Computed properties of ZnB2GeO6 (R-3)

This crystal was built from MgB2GeO6 (R-3; itself a constructed crystal) by replacing Mg by Zn.

Method
Our DFT code relaxed the cell in r2SCAN, with our DFT code's soft PAW datasets, plane waves to 500 eV, Gaussian smearing of 0.02 eV. That geometry also served for the hybrid HSE06 (our DFT code) and RPA@r2SCAN (VASP). A copy was also relaxed with PBEsol (our DFT code).

Computing times, on virtual CPUs of a shared AMD EPYC server
Method | k-points | One run
r2SCAN (our DFT code) | 7×7×7 | 45 s on 1 CPU
PBEsol (our DFT code) | 7×7×7 | 29 s on 1 CPU
rMGGAC (VASP) | 7×7×7 | not given
B1WC (VASP) | 4×4×4 | not given
HSE06 (our DFT code) | 4×4×4 | 42 s on 1 CPU
RPA@r2SCAN (VASP) | n/a | not given
HSE06+BSE (VASP) | 6×6×6 | not given
One run is the wall time to compute the 10-atom cell from scratch, at fixed geometry with those k-points, plus any analysis of its bands, orbitals and charges, which differs between methods. The time of a method with +BSE in its name includes its semilocal bands and screening, but not the run whose gap it borrows. The RPA's time for a cell covers about twenty starts of its program, on the primitive cell and several k-meshes, which count as one run.

The RPA's numerical error is about 5 meV per atom in a crystal with a clear gap and 15 in one without, or at times three times that, so it doesn't resolve smaller differences.

Structure
{"space_group": "R-3 (No. 148, hexagonal axes)", "abc_angstrom": [4.586, 4.586, 14.391], "angles": [90, 90, 120], "sites": [["B", "6c", 0, 0, 0.2422], ["O", "18f", 0.024, 0.3113, 0.2439], ["Zn", "3a", 0, 0, 0], ["Ge", "3b", 0, 0, 0.5]]}

Zn has 6 O at 2.13 Å; Ge has 6 O at 1.90 Å; B has 3 O at 1.38 Å.

Stability
At 0 K, r2SCAN finds no imaginary vibration at the zone centre.

Properties
Property | Method and value
Band gap (eV) | r2SCAN gives 4.77, HSE06 gives 6.07, PBEsol gives 3.93
Formation energy (eV/atom) | r2SCAN gives −2.163, PBEsol gives −2.040, RPA@r2SCAN gives −2.224
Volume per atom (Å³) | r2SCAN gives 8.74, PBEsol gives 8.76
Mean static permittivity | r2SCAN gives 10.0, PBEsol gives 10.7
Bulk modulus (GPa) | PBEsol gives 177
Harmonic-mean electron mass (m_e) | r2SCAN gives 0.600, PBEsol gives 0.607
Long-wavelength refractive index | r2SCAN gives 1.86, PBEsol gives 1.95

In r2SCAN the gap is indirect; the valence edge is mainly O p; the conduction edge is mainly O s, Ge s and Zn s. Excitons were added by the Bethe-Salpeter equation (HSE06+BSE, in VASP), on PBEsol bands moved rigidly to the gap of HSE06. In tests, such excitons' binding energies lay up to 35% above those of published calculations. The ions are held still. In a polar crystal their screening weakens the real binding, at times severalfold if it is well under 1 eV. The equation's k-mesh and limited bands can put its refractive index 5% off, or 10% near the absorption edge. HSE06's gap is often 1 to 3 eV too narrow in a wide-gap crystal, and about 1 eV in a thin film, which puts the excitons too low by as much, and an index up to 15% too high. In HSE06+BSE, the lowest direct exciton's binding energy is 0.58 eV, the lowest bright exciton's energy is 5.67 eV and the mean refractive index at 589 nm is 1.93. The binding energy counts from the smallest direct gap, and that exciton is bright. The cohesive energies that follow leave out zero-point motion and spin-orbit coupling. Auxiliary-field quantum Monte Carlo (AFQMC, in our DFT code with VASP) gives a cohesive energy of 5.63 ± 0.08 eV/atom at the r2SCAN geometry, while PBEsol gives 5.97, r2SCAN gives 5.61, Hartree-Fock gives 3.79 and the RPA on Hartree-Fock's orbitals gives 5.24.